Relaxed point defects in CdZn3Te4 (P-4m2)

Each is one defect in a periodic cell, named by the atoms that it adds and removes. Nearby atoms may have rearranged, and its site needn't be the most stable one. Unless it was free, the lattice is the bulk crystal's, which may come from another functional.

One Te vacancy (Cd8Te31Zn24), relaxed in r2SCAN+rVV10:
63
Lattice="8.7303 8.7303 0 -8.7303 8.7303 0 0 17.4605 12.4422" pbc="T T T"
Cd 0 8.578 0.022
Cd 0 13.248 0.022
Cd 0 0.804 0.365
Cd 0 3.561 0.365
Te 0 6.249 1.631
Te -4.309 10.913 1.64
Te 4.309 10.913 1.64
Te 0 15.577 1.631
Te 0 10.913 1.656
Te -4.365 15.278 1.724
Te 4.365 15.278 1.724
Zn -6.593 15.273 3.144
Zn -2.137 15.283 3.144
Zn 2.137 15.283 3.144
Zn 6.593 15.273 3.144
Zn -2.143 10.913 3.185
Zn 2.143 10.913 3.185
Zn -2.611 19.643 3.455
Zn 2.611 19.643 3.455
Te -2.168 13.11 4.672
Te 2.168 13.11 4.672
Te -6.562 17.446 4.672
Te -2.18 17.437 4.724
Te 2.18 17.437 4.724
Te 6.562 17.446 4.672
Te -2.18 21.849 4.724
Te 2.18 21.849 4.724
Zn 0 8.725 6.194
Zn -4.327 13.112 6.225
Zn 0 13.1 6.194
Zn 4.327 13.112 6.225
Zn -4.404 17.444 6.225
Zn 4.404 17.444 6.225
Zn 0 17.508 6.252
Zn 0 21.779 6.252
Te 0 10.913 7.686
Te -4.365 15.278 7.743
Te 0 15.286 7.686
Te 4.365 15.278 7.743
Te -4.379 19.643 7.705
Te 4.379 19.643 7.705
Te 0 24 7.686
Te 0 19.643 7.757
Zn -2.155 15.332 9.239
Zn 2.155 15.332 9.239
Zn -6.564 19.643 9.208
Zn 6.564 19.643 9.208
Zn -2.155 23.955 9.239
Zn 2.155 23.955 9.239
Zn -2.224 19.643 9.264
Zn 2.224 19.643 9.264
Te -6.56 21.842 10.682
Te 6.56 21.842 10.682
Te -2.17 26.175 10.682
Te 2.17 26.175 10.682
Te -2.04 17.486 10.76
Te 2.04 17.486 10.76
Te -2.04 21.8 10.76
Te 2.04 21.8 10.76
Cd -4.311 21.88 12.344
Cd 4.311 21.88 12.344
Cd -4.42 26.137 12.344
Cd 4.42 26.137 12.344
